Relaxed structures from a DFT study of Si on Ga's site at the Ga core of the 90° Shockley partial in GaAs (F-43m)

They can include metastable forms and reference structures, such as a clean host or a free molecule. Learned potentials proposed many of the starting structures, and made any amorphous part.

The defect in the dipole's cell (As288Ga287Si, charge +1), relaxed in r2SCAN:
576
Lattice="19.6274 -19.6999 0.0151 21.968 19.6999 -0.0305 0 0 16.0337" pbc="T T T"
As 15.681 -13.53 0.009
As 22.622 -13.538 0.005
Ga 18.002 -12.708 0.01
As 10.981 -10.253 0.02
As 17.969 -10.246 0.007
Ga 20.29 -9.434 0.005
As 20.325 -6.974 0.005
As 27.201 -6.993 -0.001
Ga 22.643 -6.153 0.002
Ga 29.505 -6.205 0.019
Ga 8.594 -6.121 0.014
Ga 15.701 -6.147 0
As 8.495 -3.663 0.013
As 15.833 -3.685 0
As 22.766 -3.692 0.001
As 29.562 -3.748 0.012
Ga 3.808 -2.866 0.013
Ga 18.197 -2.871 0.002
Ga 25.086 -2.864 -0.007
As 18.549 -0.426 0.003
Ga 1.104 0.417 0.02
As 35.447 2.826 0.002
As 21.151 2.874 -0.003
As 14.359 2.968 0.007
Ga 16.67 3.737 0.005
Ga 23.483 3.712 -0.006
Ga 37.758 3.712 -0.014
As 30.604 6.104 0.03
As 16.702 6.171 0.007
As 23.587 6.165 -0.002
Ga 19.004 6.983 -0.001
Ga 25.918 6.978 0.002
Ga 32.941 6.957 -0.002
As 12.135 9.406 -0.012
As 19.021 9.43 0.003
As 25.95 9.438 -0.002
Ga 14.43 10.202 0.027
Ga 21.32 10.261 -0.006
Ga 28.275 10.261 0.009
As 21.279 12.716 -0.01
As 28.246 12.725 -0.008
Ga 16.688 13.462 -0.009
Ga 23.582 13.542 -0.013
As 23.472 15.998 -0.023
Ga 18.849 16.798 -0.021
As 3.446 -0.416 0.076
Ga 7.932 0.408 0.06
Ga 30.59 3.619 0.085
As 14.404 12.64 0.069
Ga 31.872 -3.019 0.216
Si 13.952 0.648 0.273
As 32.43 -0.629 0.724
Ga 11.65 0.61 1.287
As 34.723 -0.618 1.741
As 12.224 -3.579 1.844
Ga 12.175 -6.065 1.94
As 28.792 -0.478 1.949
Ga 24.333 0.428 1.933
As 10.98 2.926 1.877
Ga 8.7 7.009 1.944
As 16.983 -16.815 2.01
Ga 19.287 -15.983 2.014
As 19.17 -13.53 2.011
As 26.044 -13.506 1.987
Ga 14.473 -12.744 2.015
Ga 21.475 -12.713 2.008
As 14.467 -10.261 2.008
As 21.439 -10.258 2.006
As 28.306 -10.261 1.988
Ga 30.615 -9.513 2.002
Ga 9.818 -9.392 2.028
Ga 16.801 -9.432 2.014
Ga 23.741 -9.433 2.006
As 30.606 -7.086 2.008
As 16.841 -6.961 2.018
As 23.769 -6.981 2.005
As 9.825 -6.9 2.014
Ga 19.179 -6.153 2.011
Ga 26.074 -6.177 2.001
As 5.023 -3.67 2.025
As 19.309 -3.691 2.018
As 26.167 -3.719 1.998
Ga 35.105 -3.038 2.008
Ga 21.648 -2.858 2.002
Ga 28.471 -2.936 2.013
Ga 14.651 -2.817 1.959
As 15.197 -0.362 2.024
As 21.976 -0.41 1.986
Ga 17.521 0.438 2.016
Ga 39.271 0.432 1.97
As 4.238 2.872 1.997
As 17.732 2.883 2.016
As 24.642 2.874 1.988
Ga 34.158 3.574 2.008
Ga 20.04 3.709 2.006
Ga 27.015 3.671 1.998
Ga 6.49 3.755 1.959
Ga 13.211 3.817 2.001
As 27.092 6.14 2
As 34.103 6.074 1.994
As 13.278 6.231 1.996
As 20.133 6.159 2.005
Ga 29.44 6.944 2.04
Ga 15.581 6.984 2.015
Ga 22.443 6.992 2.002
As 15.583 9.417 2.026
As 22.475 9.448 2.001
As 29.464 9.431 2.013
Ga 17.873 10.239 2.008
Ga 24.79 10.273 2
As 17.832 12.686 2.007
As 24.761 12.733 1.994
Ga 20.117 13.523 1.996
Ga 27.079 13.57 2
As 20.004 15.976 1.983
Ga 22.284 16.817 1.979
As 21.957 19.273 1.983
Ga 32.89 -6.306 2.115
Ga 7.342 -2.793 2.061
Ga 4.647 0.425 2.06
As 31.711 2.77 2.138
As 32.854 -3.875 2.24
As 7.036 -0.339 2.192
Ga 31.036 0.395 2.454
As 11.771 -0.367 3.609
Ga 11.184 -2.762 3.908
As 38.075 -0.43 3.913
Ga 27.648 0.404 3.904
Ga 35.692 0.415 3.879
Ga 9.859 3.791 3.929
As 9.85 6.222 3.934
As 20.44 -16.822 4.016
Ga 22.731 -15.993 4.019
As 15.677 -13.541 4.014
As 22.618 -13.543 4.013
Ga 18 -12.715 4.014
Ga 24.908 -12.721 4.006
As 10.983 -10.261 4.025
As 17.971 -10.254 4.013
As 24.864 -10.275 4.007
Ga 27.16 -9.481 3.997
Ga 13.306 -9.388 4.003
Ga 20.29 -9.439 4.01
As 20.327 -6.98 4.011
As 27.158 -7.047 4.005
As 13.323 -6.896 3.981
Ga 29.468 -6.339 4.012
Ga 22.641 -6.154 4.007
Ga 15.674 -6.095 4.01
Ga 8.672 -6.004 4.026
As 29.46 -3.923 4.002
As 36.236 -3.77 4.031
As 22.76 -3.698 4.004
As 15.768 -3.614 4.018
As 8.697 -3.493 4.027
Ga 3.783 -2.877 4.017
Ga 25.076 -2.877 3.999
Ga 18.16 -2.845 4.014
As 3.445 -0.421 4.014
As 25.348 -0.423 3.974
Ga 1.127 0.423 3.992
Ga 20.868 0.426 4.016
As 28.152 2.828 4.025
As 14.297 2.883 3.976
As 21.161 2.875 4.006
As 35.417 2.858 3.995
As 7.576 2.993 3.985
Ga 16.594 3.697 4.015
Ga 23.495 3.706 3.996
Ga 37.756 3.701 3.977
As 16.687 6.146 4.017
As 23.6 6.166 4.001
Ga 32.943 6.945 4.007
Ga 12.138 7.008 4.003
Ga 18.989 6.966 4.009
Ga 25.931 6.99 4.001
As 12.132 9.435 4.007
As 19.014 9.416 4.008
As 25.972 9.459 4
Ga 14.44 10.191 4.039
Ga 21.312 10.253 4.006
Ga 28.303 10.301 4.009
As 21.273 12.707 4
As 28.306 12.786 3.998
Ga 16.689 13.48 4.019
Ga 23.574 13.534 3.996
As 23.455 15.987 3.985
Ga 18.851 16.818 3.979
As 18.508 -0.402 4.068
Ga 14.04 0.424 4.059
Ga 30.573 3.611 4.133
As 30.599 6.098 4.072
As 14.423 12.619 4.078
Ga 31.669 -3.047 4.244
Ga 8.063 0.603 4.28
As 31.154 -0.642 4.772
Ga 10.305 0.601 5.306
As 28.851 -0.627 5.763
As 34.778 -0.482 5.927
Ga 39.25 0.421 5.927
As 10.948 2.916 5.904
As 16.96 -16.823 6.015
Ga 19.272 -15.993 6.019
As 19.16 -13.537 6.021
As 26.045 -13.505 6.022
Ga 14.51 -12.7 6.018
Ga 21.469 -12.721 6.019
As 21.43 -10.264 6.018
As 28.311 -10.266 5.998
As 14.485 -10.231 6.004
Ga 30.611 -9.49 6.029
Ga 9.818 -9.394 6.028
Ga 16.813 -9.413 6.011
Ga 23.732 -9.443 6.01
As 30.605 -7.061 6.038
As 23.754 -6.993 6.014
As 9.827 -6.902 6.026
As 16.848 -6.947 6.004
Ga 26.06 -6.206 6.011
Ga 12.172 -6.053 6.005
Ga 19.185 -6.147 6.011
As 26.126 -3.759 6.012
As 4.999 -3.7 6.012
As 19.311 -3.69 6.008
As 12.225 -3.562 6.002
Ga 28.426 -3.032 5.987
Ga 21.649 -2.862 6.008
Ga 35.079 -2.946 6.018
Ga 7.303 -2.812 6.012
As 21.979 -0.414 6.015
Ga 24.302 0.439 5.996
As 4.235 2.878 6.01
As 17.704 2.869 6.018
As 24.623 2.883 6.01
Ga 13.231 3.721 5.988
Ga 20.022 3.694 6.008
Ga 26.98 3.699 6.002
Ga 34.237 3.691 6.037
Ga 6.499 3.755 6.016
As 13.261 6.165 5.995
As 20.129 6.15 6.011
As 27.08 6.16 6.013
As 34.157 6.154 6.01
Ga 8.71 6.995 5.959
Ga 15.558 6.963 6.023
Ga 22.441 6.979 6.005
Ga 29.424 6.973 6.048
As 15.577 9.402 6.04
As 22.472 9.436 6.007
As 29.458 9.45 6.021
Ga 17.871 10.223 6.013
Ga 24.787 10.259 6.004
As 17.84 12.667 6.01
As 24.752 12.717 5.998
Ga 20.118 13.53 6.002
Ga 27.067 13.546 5.996
As 20.006 15.988 5.988
Ga 22.288 16.827 5.988
As 21.976 19.287 5.963
Ga 32.899 -6.295 6.093
Ga 14.633 -2.778 6.058
As 6.75 -0.402 6.089
Ga 4.469 0.415 6.052
Ga 17.328 0.427 6.075
As 32.867 -3.861 6.173
As 14.937 -0.328 6.195
As 31.911 2.823 6.152
Ga 32.552 0.441 6.46
As 10.203 -0.39 7.619
Ga 10.809 -2.777 7.909
As 25.502 -0.422 7.938
Ga 27.898 0.416 7.897
Ga 35.931 0.39 7.882
Ga 9.87 3.769 7.921
As 20.432 -16.823 8.024
Ga 22.723 -15.995 8.024
As 15.681 -13.528 8.026
As 22.624 -13.537 8.022
Ga 18.001 -12.702 8.026
Ga 24.906 -12.68 8.014
As 10.981 -10.251 8.037
As 17.966 -10.238 8.023
As 24.879 -10.237 8.015
Ga 13.314 -9.414 8.012
Ga 20.287 -9.428 8.022
Ga 27.184 -9.443 8.003
As 20.32 -6.968 8.023
As 27.202 -6.995 8.015
As 13.353 -6.939 7.988
Ga 22.639 -6.15 8.019
Ga 29.507 -6.209 8.036
Ga 8.594 -6.118 8.031
Ga 15.699 -6.132 8.017
As 29.563 -3.75 8.03
As 36.228 -3.795 8.005
As 8.501 -3.662 8.03
As 15.826 -3.674 8.015
As 22.759 -3.689 8.018
Ga 3.809 -2.865 8.029
Ga 18.187 -2.864 8.019
Ga 25.081 -2.864 8.01
As 18.531 -0.42 8.021
As 38.228 -0.436 7.965
Ga 1.105 0.418 8.036
Ga 20.854 0.426 8.003
As 35.448 2.827 8.019
As 7.63 2.877 7.995
As 21.147 2.873 8.015
As 28.187 2.856 7.983
As 14.368 3.001 8.014
Ga 23.478 3.711 8.012
Ga 37.759 3.713 8.004
Ga 16.648 3.759 8.021
As 30.604 6.105 8.047
As 9.843 6.201 7.959
As 16.716 6.19 8.025
As 23.586 6.164 8.015
Ga 12.138 6.981 7.996
Ga 19.01 6.996 8.016
Ga 25.916 6.978 8.019
Ga 32.941 6.959 8.015
As 12.135 9.409 8.005
As 19.027 9.44 8.02
As 25.949 9.438 8.015
Ga 14.431 10.205 8.044
Ga 21.324 10.267 8.011
Ga 28.274 10.261 8.026
As 21.282 12.721 8.007
As 28.246 12.725 8.009
Ga 16.689 13.464 8.008
Ga 23.584 13.545 8.004
As 23.473 16 7.993
Ga 18.85 16.799 7.996
As 3.447 -0.415 8.091
Ga 7.912 0.398 8.065
Ga 30.589 3.619 8.102
As 14.405 12.642 8.086
Ga 31.873 -3.02 8.233
Ga 13.893 0.622 8.294
As 32.43 -0.63 8.741
Ga 11.643 0.607 9.305
As 34.724 -0.618 9.758
As 12.236 -3.569 9.864
As 10.97 2.926 9.906
As 16.984 -16.814 10.027
Ga 19.288 -15.981 10.03
As 19.17 -13.528 10.026
As 26.046 -13.508 10.003
Ga 14.473 -12.742 10.031
Ga 21.476 -12.712 10.024
As 14.466 -10.258 10.024
As 21.439 -10.256 10.022
As 28.307 -10.262 10.005
Ga 30.617 -9.517 10.022
Ga 9.818 -9.39 10.045
Ga 16.799 -9.423 10.032
Ga 23.741 -9.433 10.021
As 30.608 -7.089 10.027
As 16.835 -6.95 10.04
As 23.768 -6.98 10.021
As 9.827 -6.898 10.031
Ga 26.074 -6.177 10.016
Ga 12.175 -6.052 9.957
Ga 19.174 -6.147 10.03
As 5.024 -3.67 10.041
As 19.299 -3.685 10.038
As 26.165 -3.72 10.013
Ga 35.106 -3.038 10.025
Ga 21.64 -2.856 10.021
Ga 28.47 -2.937 10.029
Ga 14.674 -2.805 10
As 28.791 -0.479 9.964
As 21.967 -0.408 10.005
Ga 24.326 0.428 9.951
Ga 39.274 0.432 9.988
As 4.237 2.872 10.013
As 17.723 2.872 10.023
As 24.64 2.874 10.005
Ga 34.158 3.574 10.024
Ga 20.027 3.704 10.022
Ga 27.013 3.671 10.014
Ga 6.489 3.752 9.972
Ga 13.207 3.823 9.981
As 27.091 6.139 10.017
As 34.103 6.075 10.01
As 13.273 6.238 10.02
As 20.133 6.157 10.02
Ga 8.703 7.008 9.958
Ga 15.577 6.987 10.027
Ga 22.441 6.991 10.02
As 15.583 9.42 10.043
As 22.475 9.447 10.018
As 29.464 9.431 10.03
Ga 17.873 10.242 10.025
Ga 24.789 10.273 10.017
As 17.833 12.688 10.024
As 24.761 12.733 10.011
Ga 20.118 13.525 10.013
Ga 27.079 13.569 10.016
As 20.005 15.978 10
Ga 22.285 16.818 9.996
As 21.961 19.275 10.002
Ga 32.891 -6.307 10.133
Ga 7.343 -2.794 10.075
As 15.209 -0.396 10.102
Ga 4.647 0.424 10.077
Ga 17.498 0.418 10.052
Ga 29.439 6.944 10.057
As 7.032 -0.341 10.209
As 31.71 2.77 10.154
As 32.855 -3.876 10.257
Ga 31.035 0.395 10.47
As 11.748 -0.367 11.638
Ga 11.181 -2.758 11.922
As 38.076 -0.43 11.929
Ga 27.648 0.404 11.918
Ga 35.693 0.415 11.895
Ga 9.852 3.801 11.928
As 20.441 -16.822 12.033
Ga 22.732 -15.994 12.036
As 15.677 -13.541 12.03
As 22.618 -13.543 12.029
Ga 18 -12.715 12.029
Ga 24.908 -12.722 12.021
As 10.982 -10.262 12.041
As 17.971 -10.255 12.028
As 24.864 -10.276 12.023
Ga 27.159 -9.481 12.013
Ga 13.305 -9.388 12.02
Ga 20.29 -9.439 12.026
As 20.327 -6.98 12.026
As 27.158 -7.047 12.021
As 13.322 -6.897 11.997
Ga 29.467 -6.339 12.029
Ga 22.641 -6.154 12.023
Ga 15.674 -6.097 12.045
Ga 8.671 -6.005 12.04
As 29.46 -3.923 12.017
As 36.237 -3.77 12.048
As 22.76 -3.698 12.019
As 8.696 -3.496 12.044
Ga 3.784 -2.876 12.033
Ga 25.076 -2.877 12.015
Ga 18.155 -2.846 12.042
As 3.452 -0.42 12.036
As 25.349 -0.424 11.989
Ga 1.131 0.423 12.013
Ga 20.872 0.425 12.045
As 28.152 2.827 12.041
As 14.291 2.876 11.971
As 21.16 2.874 12.021
As 35.418 2.858 12.012
As 7.572 2.996 12.002
Ga 16.587 3.693 12.014
Ga 23.494 3.706 12.013
Ga 37.756 3.7 11.993
As 16.685 6.142 12.028
As 9.846 6.229 11.956
As 23.6 6.166 12.018
Ga 32.943 6.944 12.024
Ga 12.138 7.002 12.026
Ga 18.986 6.965 12.022
Ga 25.931 6.989 12.018
As 12.132 9.431 12.032
As 19.014 9.415 12.024
As 25.971 9.458 12.017
Ga 21.311 10.253 12.022
Ga 28.302 10.301 12.025
As 21.273 12.707 12.016
As 28.306 12.785 12.014
Ga 16.689 13.479 12.036
Ga 23.574 13.534 12.012
As 23.456 15.988 12.002
Ga 18.851 16.818 11.996
As 15.764 -3.619 12.063
As 18.513 -0.402 12.1
Ga 14.023 0.418 12.073
Ga 30.573 3.611 12.149
As 30.599 6.097 12.089
Ga 14.439 10.19 12.056
As 14.423 12.618 12.097
Ga 31.669 -3.047 12.26
Ga 8.056 0.606 12.296
As 31.154 -0.642 12.788
Ga 10.297 0.598 13.318
As 28.852 -0.626 13.778
As 34.777 -0.482 13.943
Ga 39.25 0.42 13.943
As 10.927 2.915 13.915
As 16.961 -16.824 14.032
Ga 19.273 -15.995 14.035
As 19.16 -13.538 14.037
As 26.043 -13.504 14.04
Ga 14.51 -12.702 14.034
Ga 21.469 -12.722 14.035
As 21.431 -10.266 14.033
As 28.308 -10.262 14.018
As 14.485 -10.234 14.02
Ga 30.61 -9.489 14.047
Ga 9.818 -9.397 14.045
Ga 16.816 -9.422 14.03
Ga 23.732 -9.445 14.026
As 16.854 -6.96 14.026
As 23.755 -6.995 14.029
As 9.824 -6.905 14.042
Ga 19.189 -6.153 14.03
Ga 26.06 -6.206 14.027
Ga 12.17 -6.066 14.021
As 26.127 -3.759 14.027
As 4.998 -3.7 14.029
As 19.318 -3.696 14.026
As 12.21 -3.575 14.019
Ga 28.426 -3.031 14.003
Ga 21.656 -2.864 14.027
Ga 35.078 -2.946 14.034
Ga 7.303 -2.813 14.026
As 21.993 -0.417 14.033
Ga 24.313 0.439 14.014
As 4.235 2.877 14.029
As 17.707 2.876 14.024
As 24.626 2.883 14.025
Ga 13.211 3.693 13.972
Ga 20.031 3.696 14.022
Ga 26.982 3.699 14.018
Ga 6.497 3.757 14.032
As 13.263 6.142 14.021
As 20.127 6.151 14.026
As 27.081 6.16 14.03
As 34.156 6.152 14.027
Ga 8.705 7.001 13.976
Ga 15.557 6.955 14.033
Ga 22.441 6.98 14.022
As 22.471 9.436 14.023
As 29.457 9.449 14.038
Ga 17.869 10.218 14.029
Ga 24.787 10.258 14.021
As 17.839 12.663 14.028
As 24.751 12.717 14.015
Ga 20.116 13.528 14.018
Ga 27.067 13.546 14.012
As 20.005 15.986 14.005
Ga 22.287 16.826 14.005
As 21.976 19.286 13.98
As 30.604 -7.059 14.056
Ga 32.899 -6.294 14.11
Ga 14.607 -2.797 14.103
As 6.763 -0.4 14.119
Ga 4.477 0.415 14.077
Ga 17.349 0.442 14.107
Ga 34.237 3.69 14.054
Ga 29.424 6.972 14.065
As 15.575 9.395 14.057
As 32.867 -3.861 14.19
As 31.911 2.823 14.168
As 14.913 -0.312 14.262
Ga 32.551 0.44 14.476
As 10.234 -0.392 15.634
Ga 10.803 -2.789 15.925
Ga 27.903 0.417 15.914
Ga 35.93 0.39 15.898
Ga 9.868 3.778 15.931
As 20.431 -16.824 16.042
Ga 22.722 -15.995 16.042
Ga 24.903 -12.679 16.032
As 24.877 -10.236 16.032
Ga 13.315 -9.421 16.029
Ga 27.181 -9.44 16.021
As 13.353 -6.947 16.004
As 36.227 -3.797 16.021
As 25.51 -0.422 15.956
As 38.226 -0.437 15.981
Ga 20.872 0.427 16.017
As 7.632 2.882 16.014
As 28.189 2.856 16
As 9.84 6.207 15.977
Ga 12.136 6.978 16.011
